Relaxed structures: P63/mmc Ti(10-10) on I4/mmm Sr4P2O(101)

6 cells of Ti(10-10) on 2 of Sr4P2O(101), with [1-210] along [1-1-1]; the film is strained by +0.3% and −2.3% in the plane and +1.3% along its normal. The learned potential PET-MAD placed the film on the substrate, for up to three pairs of terminations. DFT then relaxed up to 6 Å on each side of the interface, with the rest of the substrate held and the rest of the film rigid, and the same atoms of each slab alone.

The interface (O10P20Sr40Ti60), relaxed in r2SCAN+rVV10:
130
Lattice="2.398 8.3265 0 -9.592 0 0 0 0 48" pbc="T T F"
Sr -7.199 6.709 6.891
Sr -2.403 6.709 6.891
O -4.801 7.309 7.042
O -0.005 7.309 7.042
Sr -7.2 1.104 8.173
Sr -2.404 1.104 8.173
P -7.194 4.094 8.791
P -2.398 4.094 8.791
Sr -4.796 5.967 9.088
Sr 0 5.967 9.088
P -7.199 8.296 9.809
P -2.403 8.296 9.809
Sr -4.798 2.881 10.794
Sr -0.002 2.881 10.794
Sr -7.194 5.599 11.512
O -4.796 5.609 11.513
Sr -2.399 5.599 11.512
O 0 5.609 11.513
Sr -4.796 8.198 12.301
Sr 0 8.198 12.301
P -7.194 2.771 13.174
P -2.398 2.771 13.174
Sr -4.796 4.834 13.794
Sr 0 4.834 13.794
P -7.194 6.898 14.415
P -2.398 6.898 14.415
Sr -4.796 1.471 15.287
Sr 0 1.471 15.287
Sr -7.194 4.144 16.09
O -4.796 4.144 16.09
Sr -2.398 4.144 16.09
O 0 4.144 16.09
Sr -4.796 6.816 16.894
Sr 0 6.816 16.894
P -7.194 1.39 17.766
P -2.398 1.39 17.766
Sr -4.796 3.453 18.387
Sr 0 3.453 18.387
P -7.194 5.516 19.007
P -2.398 5.516 19.007
Sr -4.796 0.09 19.879
Sr 0 0.09 19.879
Sr -7.194 2.762 20.683
O -4.796 2.762 20.683
Sr -2.398 2.762 20.683
O 0 2.762 20.683
Sr -4.796 5.435 21.487
Sr 0 5.435 21.487
P -7.194 0.008 22.359
P -2.398 0.008 22.359
Sr -4.796 2.072 22.98
Sr 0 2.072 22.98
P -7.211 4.138 23.605
P -2.417 4.177 23.562
Sr -7.198 7.086 24.363
Sr -2.477 7.139 24.396
Sr -2.378 1.298 25.254
O -0.018 1.54 25.342
O -4.758 1.57 25.385
Sr -7.184 1.368 25.471
Sr -0.196 4.041 25.82
Sr -4.772 4.064 25.751
P -5.08 6.91 26.557
P -0.093 7.018 26.786
Sr -0.005 0.636 27.785
Sr -4.311 1.203 27.95
Sr -7.394 5.374 28.016
Sr -2.712 6.039 28.049
P -1.982 3.17 28.24
P -7.184 2.347 28.36
Ti -6.867 0.41 30.079
Ti -0.677 4.459 30.073
Ti 0.024 7.345 30.073
Ti -1.721 1.707 30.307
Ti -5.939 3.271 30.266
Ti -5.141 5.964 30.33
Ti -8.554 2.492 30.814
Ti -3.315 3.906 30.761
Ti -2.599 6.653 31.134
Ti -7.015 8.063 31.089
Ti -4.265 1.064 31.153
Ti -7.801 5.289 31.176
Ti -1.204 3.205 32.597
Ti -2.032 0.308 32.687
Ti -6.49 1.785 32.666
Ti -5.508 4.543 32.687
Ti -0.398 5.946 32.709
Ti -4.795 7.393 32.693
Ti -3.789 2.467 33.503
Ti -9.053 1.117 33.551
Ti -8.193 3.875 33.552
Ti -3.011 5.267 33.557
Ti -7.378 6.63 33.607
Ti -2.223 8.042 33.63
Ti -6.807 0.396 35.225
Ti -1.611 1.784 35.225
Ti -6.008 3.172 35.225
Ti -0.812 4.559 35.225
Ti -5.208 5.947 35.225
Ti -0.013 7.335 35.225
Ti -4.206 1.095 36.139
Ti -8.603 2.482 36.139
Ti -3.407 3.87 36.139
Ti -7.803 5.258 36.139
Ti -2.608 6.646 36.139
Ti -7.004 8.033 36.139
Ti -2.016 0.395 37.778
Ti -6.412 1.782 37.778
Ti -1.217 3.17 37.778
Ti -5.613 4.558 37.778
Ti -0.417 5.946 37.778
Ti -4.814 7.333 37.778
Ti -9.008 1.093 38.686
Ti -3.812 2.481 38.686
Ti -8.209 3.868 38.686
Ti -3.013 5.256 38.686
Ti -7.409 6.644 38.686
Ti -2.213 8.032 38.686
Ti -6.812 0.378 40.242
Ti -1.616 1.766 40.242
Ti -6.013 3.153 40.242
Ti -0.817 4.541 40.242
Ti -5.213 5.929 40.242
Ti -0.018 7.317 40.242
Ti -4.214 1.082 41.114
Ti -8.61 2.47 41.114
Ti -3.415 3.857 41.114
Ti -7.811 5.245 41.114
Ti -2.615 6.633 41.114
Ti -7.012 8.021 41.114

The strained slab of P63/mmc Ti(10-10) alone (Ti60), relaxed in r2SCAN+rVV10:
60
Lattice="2.398 8.3265 0 -9.592 0 0 0 0 24" pbc="T T F"
Ti -6.769 0.402 6.533
Ti -1.57 1.788 6.535
Ti -5.967 3.175 6.534
Ti -0.776 4.568 6.534
Ti -5.168 5.953 6.534
Ti 0.029 7.338 6.535
Ti -4.168 1.094 7.384
Ti -8.564 2.483 7.384
Ti -3.368 3.87 7.385
Ti -7.765 5.257 7.384
Ti -2.569 6.647 7.383
Ti -6.965 8.033 7.385
Ti -1.971 0.4 9
Ti -6.367 1.788 9
Ti -1.171 3.176 9
Ti -5.568 4.564 9
Ti -0.372 5.951 9
Ti -4.768 7.339 9
Ti -8.964 1.096 9.886
Ti -3.768 2.484 9.886
Ti -8.164 3.872 9.886
Ti -2.968 5.259 9.885
Ti -7.365 6.647 9.885
Ti -2.169 8.035 9.886
Ti -6.766 0.399 11.542
Ti -1.57 1.786 11.542
Ti -5.967 3.174 11.542
Ti -0.771 4.562 11.542
Ti -5.167 5.95 11.542
Ti 0.028 7.337 11.542
Ti -4.166 1.097 12.456
Ti -8.562 2.485 12.456
Ti -3.366 3.872 12.456
Ti -7.763 5.26 12.456
Ti -2.567 6.648 12.456
Ti -6.963 8.036 12.456
Ti -1.975 0.397 14.095
Ti -6.372 1.785 14.095
Ti -1.176 3.172 14.095
Ti -5.572 4.56 14.095
Ti -0.377 5.948 14.095
Ti -4.773 7.336 14.095
Ti -8.967 1.095 15.003
Ti -3.772 2.483 15.003
Ti -8.168 3.871 15.003
Ti -2.972 5.258 15.003
Ti -7.368 6.646 15.003
Ti -2.173 8.034 15.003
Ti -6.771 0.38 16.559
Ti -1.576 1.768 16.559
Ti -5.972 3.156 16.559
Ti -0.776 4.543 16.559
Ti -5.173 5.931 16.559
Ti 0.023 7.319 16.559
Ti -4.173 1.084 17.431
Ti -8.57 2.472 17.431
Ti -3.374 3.86 17.431
Ti -7.77 5.247 17.431
Ti -2.575 6.635 17.431
Ti -6.971 8.023 17.431

The interface (O10P20Sr40Ti60), relaxed in r2SCAN+rVV10:
130
Lattice="2.398 8.3265 0 -9.592 0 0 0 0 48" pbc="T T F"
Sr -7.208 1.209 6.743
Sr -2.412 1.209 6.743
P -7.193 3.919 7.429
P -2.397 3.919 7.429
Sr -4.794 5.806 7.372
Sr 0.002 5.806 7.372
P -7.207 8.236 8.188
P -2.411 8.236 8.188
Sr -4.8 2.813 9.337
Sr -0.004 2.813 9.337
Sr -7.195 5.558 9.923
O -4.797 5.59 9.861
Sr -2.399 5.558 9.923
O -0.001 5.59 9.861
Sr -4.798 8.115 10.683
Sr -0.002 8.115 10.683
P -7.194 2.771 11.605
P -2.398 2.771 11.605
Sr -4.796 4.834 12.226
Sr 0 4.834 12.226
P -7.194 6.898 12.847
P -2.398 6.898 12.847
Sr -4.796 1.471 13.719
Sr 0 1.471 13.719
Sr -7.194 4.144 14.522
O -4.796 4.144 14.522
Sr -2.398 4.144 14.522
O 0 4.144 14.522
Sr -4.796 6.816 15.326
Sr 0 6.816 15.326
P -7.194 1.39 16.198
P -2.398 1.39 16.198
Sr -4.796 3.453 16.819
Sr 0 3.453 16.819
P -7.194 5.516 17.439
P -2.398 5.516 17.439
Sr -4.796 0.09 18.311
Sr 0 0.09 18.311
Sr -7.194 2.762 19.115
O -4.796 2.762 19.115
Sr -2.398 2.762 19.115
O 0 2.762 19.115
Sr -4.796 5.435 19.919
Sr 0 5.435 19.919
P -7.194 0.008 20.791
P -2.398 0.008 20.791
Sr -4.796 2.072 21.412
Sr 0 2.072 21.412
P -7.194 4.135 22.032
P -2.398 4.135 22.032
Sr -7.194 7.035 22.904
Sr -2.398 7.035 22.904
Sr -2.397 1.366 23.623
O -0.039 1.198 23.683
Sr -7.223 1.345 23.735
O -4.793 1.53 23.88
Sr 0.197 4.28 24.219
Sr -4.997 4.027 24.487
P -4.785 6.98 25.233
P -0.058 7.089 25.178
Sr 0.089 0.376 26.034
Sr -4.777 0.452 26.132
P -7.697 3.012 26.308
Sr -5.994 5.32 27.823
Sr -0.797 3.768 27.957
P -3.749 2.83 28.054
Sr 0.023 7.547 28.242
Sr -7.026 0.885 28.315
O -7.042 7.664 28.343
O -2.395 8.1 28.683
Ti -4.273 1.305 30.078
Ti -7.019 8.184 30.142
Ti -3.483 4.148 30.215
Ti -2.74 6.937 30.167
Ti -8.668 2.759 30.603
Ti -7.961 5.475 30.605
Ti -1.65 1.963 31.124
Ti -0.899 4.838 31.186
Ti -6.042 3.387 31.258
Ti -5.24 6.202 31.321
Ti -6.894 0.625 31.434
Ti -0.035 7.608 31.44
Ti -3.83 2.683 32.721
Ti -3.029 5.514 32.778
Ti -2.257 8.282 32.776
Ti -9.1 1.288 32.908
Ti -8.24 4.122 32.934
Ti -7.402 6.922 32.919
Ti -1.264 3.421 33.733
Ti -2.078 0.643 33.824
Ti -6.447 2.041 33.8
Ti -5.608 4.776 33.775
Ti -0.435 6.2 33.798
Ti -4.805 7.566 33.845
Ti -4.243 1.334 35.438
Ti -8.64 2.722 35.438
Ti -3.444 4.109 35.438
Ti -7.84 5.497 35.438
Ti -2.645 6.885 35.438
Ti -7.041 8.273 35.438
Ti -6.838 0.644 36.352
Ti -1.643 2.032 36.352
Ti -6.039 3.42 36.352
Ti -0.844 4.808 36.352
Ti -5.24 6.195 36.352
Ti -0.044 7.583 36.352
Ti -9.044 1.332 37.991
Ti -3.849 2.72 37.991
Ti -8.245 4.108 37.991
Ti -3.049 5.496 37.991
Ti -7.446 6.883 37.991
Ti -2.25 8.271 37.991
Ti -2.048 0.643 38.899
Ti -6.444 2.03 38.899
Ti -1.249 3.418 38.899
Ti -5.645 4.806 38.899
Ti -0.449 6.194 38.899
Ti -4.846 7.582 38.899
Ti -4.248 1.315 40.455
Ti -8.645 2.703 40.455
Ti -3.449 4.091 40.455
Ti -7.845 5.479 40.455
Ti -2.65 6.867 40.455
Ti -7.046 8.254 40.455
Ti -6.846 0.632 41.327
Ti -1.651 2.019 41.327
Ti -6.047 3.407 41.327
Ti -0.851 4.795 41.327
Ti -5.247 6.183 41.327
Ti -0.052 7.571 41.327
